Relaxed structures from a DFT study of C on O's site in La2O3 (P-3m1); on the O site with 6 La at a mean 2.73 Å

They can include metastable forms, forms that only their symmetry keeps from distorting, and reference structures, such as a clean host or a free molecule. Many lattices were held, and may come from another functional. Learned potentials proposed many of the starting structures, and made any amorphous part.

A supercell with the defect (1 C, 48 La and 71 O atoms, charge -1, net moment 1 μB), relaxed in HSE06:
120
Lattice="0 13.6321 0 11.8057 -6.816 0 0 -6.816 -12.254" pbc="T T T"
La 5.897 -7.956 -10.741
La 9.839 -7.955 -10.737
La 0.002 -4.543 -10.722
La 3.938 -4.546 -10.727
La 7.881 -4.546 -10.74
La 1.967 -1.138 -10.737
La 5.909 -1.14 -10.741
La 9.847 -1.126 -10.726
La 0.001 2.279 -10.725
La 3.926 2.27 -10.74
La 7.87 2.269 -10.728
La 1.961 5.69 -10.724
O 7.867 -9.09 -10.082
O 5.909 -5.682 -10.087
O 9.846 -5.683 -10.071
O 3.939 -2.273 -10.081
O 7.862 -2.284 -10.082
O 0.001 -2.246 -10.064
O 1.961 1.133 -10.07
O 5.898 1.133 -10.087
O 3.947 4.531 -10.08
O 1.991 -5.66 -10.02
O 9.818 1.156 -10.023
O 0.001 4.526 -10.019
O 5.896 -7.953 -8.304
O 9.828 -7.957 -8.289
O 3.96 -4.538 -8.286
O 7.879 -4.548 -8.3
O 1.978 -1.14 -8.289
O 5.91 -1.138 -8.304
O 9.835 -1.128 -8.251
O 0 2.265 -8.273
O 3.928 2.267 -8.3
O 7.847 2.277 -8.288
O 0 -4.534 -8.243
O 1.971 5.687 -8.249
La 5.916 -5.687 -7.643
La 9.841 -5.687 -7.637
La 0 -2.257 -7.636
La 3.946 -2.272 -7.642
La 7.874 -2.279 -7.643
La 1.965 1.13 -7.636
La 5.891 1.129 -7.643
La 9.827 1.151 -7.628
La 0 4.545 -7.627
La 3.934 4.537 -7.643
La 7.86 4.543 -7.642
La 1.98 7.967 -7.627
O 0 -0.012 -6.162
O 7.844 -6.824 -6.142
O 2.011 -3.408 -6.127
O 5.931 -3.407 -6.126
O 9.823 -3.407 -6.127
O 3.962 -0.008 -6.141
O 7.844 0.008 -6.113
O 1.984 3.407 -6.126
O 5.876 3.408 -6.128
O 9.794 3.408 -6.127
O -0.001 6.828 -6.091
O 3.963 6.824 -6.112
La 9.826 -7.967 -4.627
La 3.946 -4.544 -4.612
La 7.873 -4.536 -4.612
La 1.979 -1.151 -4.626
La 5.915 -1.129 -4.611
La 9.841 -1.129 -4.617
La 0 2.27 -4.627
La 3.932 2.279 -4.611
La 7.86 2.272 -4.612
La 1.965 5.686 -4.617
La 5.89 5.688 -4.611
La 0 9.073 -4.617
O 9.835 -5.688 -4.004
O 3.959 -2.277 -3.967
O 7.878 -2.266 -3.954
O 1.971 1.128 -4.004
O 9.828 1.141 -3.964
O 3.928 4.549 -3.954
O 7.846 4.539 -3.967
O 0 4.551 -3.98
O 1.978 7.956 -3.965
O 5.91 7.954 -3.95
O 0 11.35 -4.011
O 5.896 1.138 -3.95
O 7.86 -4.531 -2.174
O 1.989 -1.156 -2.232
O 5.909 -1.133 -2.167
O 9.846 -1.132 -2.183
O 0 2.289 -2.234
O 3.945 2.284 -2.173
O 7.867 2.274 -2.172
O 1.961 5.683 -2.183
O 5.897 5.683 -2.167
O 9.817 5.66 -2.233
O 0 9.061 -2.19
O 3.939 9.09 -2.173
La 9.845 -5.69 -1.531
La 3.937 -2.27 -1.526
La 7.88 -2.269 -1.514
La 1.96 1.126 -1.528
La 5.896 1.14 -1.513
La 9.839 1.139 -1.517
La 0 4.536 -1.529
La 3.926 4.546 -1.514
La 7.868 4.547 -1.526
La 1.967 7.954 -1.517
La 5.909 7.957 -1.513
La 0 11.359 -1.532
O 5.902 -3.408 -0.001
O 9.832 -3.369 0
C 0.002 -0.001 0
O 3.963 -0.001 0
O 7.886 0 0
O 1.974 3.446 0
O 5.902 3.409 0
O 9.833 3.37 0
O 0.001 6.816 0
O 3.919 6.816 0
O 7.843 6.817 -0.001
O 1.975 10.184 0
